Relaxed surfaces of CsC12Hf16Sb8 (P-3m1)

Miller indices refer to the conventional cell with roughly a = 6.6 Å, c = 19.5 Å. A slab's termination, or an adsorbate's site, needn't be the most stable one. Unless it was free, the lattice is the bulk crystal's, which may come from another functional.

A (01-12) slab (36 C, 3 Cs, 48 Hf and 24 Sb atoms), relaxed in r2SCAN+rVV10 with the first 37 atoms held:
111
Lattice="6.6248 0 0 0 22.3143 0 0 0 29.6294" pbc="T T F"
Hf 1.654 17.524 13.111
Hf 4.971 17.524 13.111
C 0 19.006 13.339
C 3.312 19.004 13.34
Hf 1.656 20.719 13.426
Hf 4.968 20.719 13.426
Sb 0 14.988 13.518
Sb 3.312 15.018 13.515
C 0 0 13.585
C 3.312 0 13.585
Cs 3.312 11.157 13.585
Hf 1.656 1.595 13.744
Hf 4.968 1.595 13.744
Sb 0 7.326 13.652
Sb 3.312 7.296 13.655
C 0 3.308 13.83
C 3.312 3.311 13.83
Hf 1.654 4.79 14.059
Hf 4.971 4.79 14.059
Hf 0 19.001 15.571
Hf 3.312 19.001 15.574
C 1.656 20.481 15.798
C 4.969 20.481 15.798
Hf 0 22.195 15.886
Hf 3.312 22.195 15.886
C 1.656 1.475 16.045
C 4.969 1.475 16.045
Sb 1.668 16.483 15.958
Sb 4.957 16.483 15.958
Sb 1.645 8.781 16.132
Sb 4.98 8.781 16.132
Hf 0 3.07 16.204
Hf 3.312 3.07 16.204
C 1.657 4.784 16.292
C 4.968 4.784 16.292
Hf 0 6.263 16.516
Hf 3.312 6.264 16.519
Sb 3.312 12.725 6.864
Sb 0 12.361 8.121
Hf 1.691 14.803 8.068
Hf 4.934 14.803 8.068
C 0 16.2 8.348
C 3.312 16.215 8.417
Sb 0 4.219 8.554
Sb 3.312 4.25 8.576
Cs 0 8.254 8.56
Hf 1.657 17.881 8.655
Hf 4.968 17.881 8.655
C 0 19.429 8.698
C 3.312 19.424 8.7
C 3.312 0.348 8.949
Hf 1.655 20.996 8.945
Hf 4.969 20.996 8.945
C 0 0.348 8.953
Hf 1.657 1.79 9.14
Hf 4.968 1.79 9.14
Hf 0 16.056 10.641
Sb 1.595 13.427 10.661
Sb 5.03 13.427 10.661
Hf 3.312 16.032 10.661
C 1.657 17.549 10.866
C 4.968 17.549 10.866
Hf 0 19.254 11.029
Hf 3.312 19.253 11.032
C 1.657 20.863 11.142
C 4.968 20.863 11.142
Sb 1.669 5.833 11.175
Sb 4.956 5.833 11.175
Hf 0 0.137 11.314
Hf 3.312 0.135 11.314
C 1.655 1.842 11.368
C 4.97 1.842 11.368
Hf 0 3.319 11.576
Hf 3.312 3.316 11.578
Hf 1.659 20.47 18.049
Hf 4.965 20.47 18.049
Hf 1.656 1.337 18.315
Hf 4.969 1.337 18.315
C 0 21.948 18.26
C 3.312 21.95 18.259
C 0 2.925 18.488
C 3.312 2.925 18.488
Sb 3.312 17.937 18.462
Sb 0 17.981 18.486
Hf 1.656 4.53 18.598
Hf 4.969 4.53 18.598
C 0 6.227 18.761
C 3.312 6.223 18.762
Sb 0 10.306 18.836
Sb 3.312 10.351 18.896
Hf 1.66 7.721 18.957
Hf 4.965 7.721 18.957
Cs 0 14.207 19.328
Hf 0 21.998 20.485
Hf 3.312 22.003 20.485
C 1.655 1.127 20.677
C 4.97 1.127 20.677
Hf 0 2.792 20.686
Hf 3.312 2.793 20.686
C 1.656 4.362 20.933
C 4.969 4.362 20.933
Hf 0 5.91 20.972
Hf 3.312 5.907 20.972
Sb 1.67 19.539 21.048
Sb 4.955 19.539 21.048
C 1.654 7.586 21.238
C 4.97 7.586 21.238
Hf 0 9 21.465
Hf 3.312 8.989 21.489
Sb 1.668 11.416 21.768
Sb 4.956 11.416 21.768

A (01-11) slab (24 C, 2 Cs, 32 Hf and 16 Sb atoms), relaxed in r2SCAN+rVV10 with the first 29 atoms held:
74
Lattice="6.6248 0 0 -3.3124 19.9795 0 0 0 28.3763" pbc="T T F"
Sb 1.645 7.883 11.957
Sb 4.98 7.883 11.957
Hf 1.656 0.141 12.275
Hf 4.969 0.141 12.275
C 0 1.647 12.821
C 3.312 1.647 12.821
Hf 1.656 3.154 13.368
Hf 4.969 3.154 13.368
Sb -1.668 15.391 13.686
Sb 1.668 15.391 13.686
C 0 4.796 13.874
C 3.312 4.793 13.874
Hf 0 17.926 13.931
Hf 3.312 17.926 13.933
Hf 1.658 6.173 14.461
Hf 4.966 6.173 14.461
C -1.656 19.305 14.515
C 1.656 19.305 14.515
Sb 0 8.701 14.686
Sb 3.312 8.731 14.691
Hf 0 0.965 15.022
Hf 3.312 0.965 15.023
C 1.656 2.471 15.569
C 4.969 2.471 15.569
Cs 0 12.461 15.569
Hf 0 3.978 16.116
Hf 3.312 3.977 16.116
Sb 3.312 16.191 16.448
Sb 0 16.221 16.452
Sb -1.71 14.225 7.462
Sb 1.71 14.225 7.462
Hf 0 16.454 8.441
Hf 3.312 16.463 8.466
C -1.653 17.787 9.016
C 1.653 17.787 9.016
Hf 0 19.36 9.659
Hf 3.312 19.364 9.663
Cs 3.312 10.964 9.814
C 1.656 0.883 10.076
C 4.969 0.883 10.076
Hf 0 2.353 10.722
Hf 3.312 2.353 10.722
Sb 0 14.565 10.663
Sb 3.312 14.614 10.785
C 1.657 3.982 11.139
C 4.968 3.982 11.139
Hf -1.65 17.12 11.181
Hf 1.65 17.12 11.181
Hf 0 5.322 11.721
Hf 3.312 5.323 11.721
C 0 18.516 11.747
C 3.312 18.511 11.747
C 1.656 5.585 16.642
C 4.969 5.585 16.642
Hf -1.658 18.77 16.667
Hf 1.658 18.77 16.667
C 0 0.134 17.246
C 3.312 0.131 17.246
Hf 0 6.978 17.219
Hf 3.312 6.977 17.22
Hf 1.656 1.759 17.666
Hf 4.969 1.759 17.666
Sb 1.663 9.509 17.75
Sb 4.961 9.509 17.75
C 0 3.226 18.307
C 3.312 3.225 18.306
Hf 1.656 4.724 18.727
Hf 4.969 4.724 18.727
C 0 6.283 19.364
C 3.312 6.285 19.367
Hf 1.654 7.603 19.966
Hf 4.971 7.603 19.966
Sb 0 9.686 21.235
Sb 3.312 9.723 21.176

A (10-10) slab (24 C, 2 Cs, 32 Hf and 16 Sb atoms), relaxed in r2SCAN+rVV10 with the first 45 atoms held:
74
Lattice="6.6248 0 0 0 19.1381 0 0 0 32.6421" pbc="T T F"
Hf 0 1.286 12.977
Hf 3.312 1.286 12.978
C 0 16.427 12.978
C 3.312 16.424 12.978
C 1.656 2.711 13.934
C 4.969 2.711 13.934
Sb 1.668 12.917 13.927
Sb 4.957 12.917 13.927
Hf 1.656 17.852 13.934
Hf 4.968 17.852 13.934
C 0 0 14.89
C 3.312 0 14.89
Hf 0 3.863 14.89
Hf 3.312 3.864 14.887
Cs 0 9.569 14.89
Hf 0 15.275 14.89
Hf 3.312 15.274 14.893
Hf 1.656 1.286 15.846
Hf 4.968 1.286 15.846
C 1.656 16.427 15.846
C 4.969 16.427 15.846
Sb 1.668 6.221 15.853
Sb 4.957 6.221 15.853
C 0 2.711 16.802
C 3.312 2.714 16.802
Sb 0 12.917 16.816
Sb 3.312 12.889 16.802
Hf 0 17.852 16.803
Hf 3.312 17.852 16.802
C 1.656 0 17.759
C 4.969 0 17.759
Hf 1.654 3.864 17.76
Hf 4.971 3.864 17.76
Hf 1.658 15.274 17.757
Hf 4.966 15.274 17.757
Hf 0 1.286 18.715
Hf 3.312 1.286 18.715
Sb 0 6.249 18.715
Sb 3.312 6.221 18.702
C 0 16.424 18.715
C 3.312 16.427 18.716
C 1.657 2.711 19.671
C 4.968 2.711 19.671
Hf 1.656 17.852 19.671
Hf 4.969 17.852 19.671
Sb 1.405 15.096 6.682
Sb 5.22 15.096 6.682
Cs 3.312 11.797 7.101
Hf 3.312 15.658 9.021
Hf 0 15.426 9.231
C 1.661 16.571 10.147
C 4.964 16.571 10.147
Sb 3.312 13.213 10.5
Sb 0 12.973 10.918
Hf 0 17.843 11.204
Hf 3.312 17.853 11.209
C 1.655 0.055 12.013
C 4.97 0.055 12.013
Hf 1.671 15.269 11.987
Hf 4.954 15.269 11.987
Hf 0 3.864 20.63
Hf 3.312 3.889 20.617
C 0 19.089 20.64
C 3.312 19.091 20.642
Hf 1.66 1.3 21.439
Hf 4.965 1.3 21.439
Sb 1.643 6.198 21.824
Sb 4.982 6.198 21.824
C 0 2.601 22.512
C 3.312 2.602 22.477
Hf 1.677 3.707 23.428
Hf 4.948 3.707 23.428
Sb 0 5.851 24.63
Sb 3.312 5.225 25.279
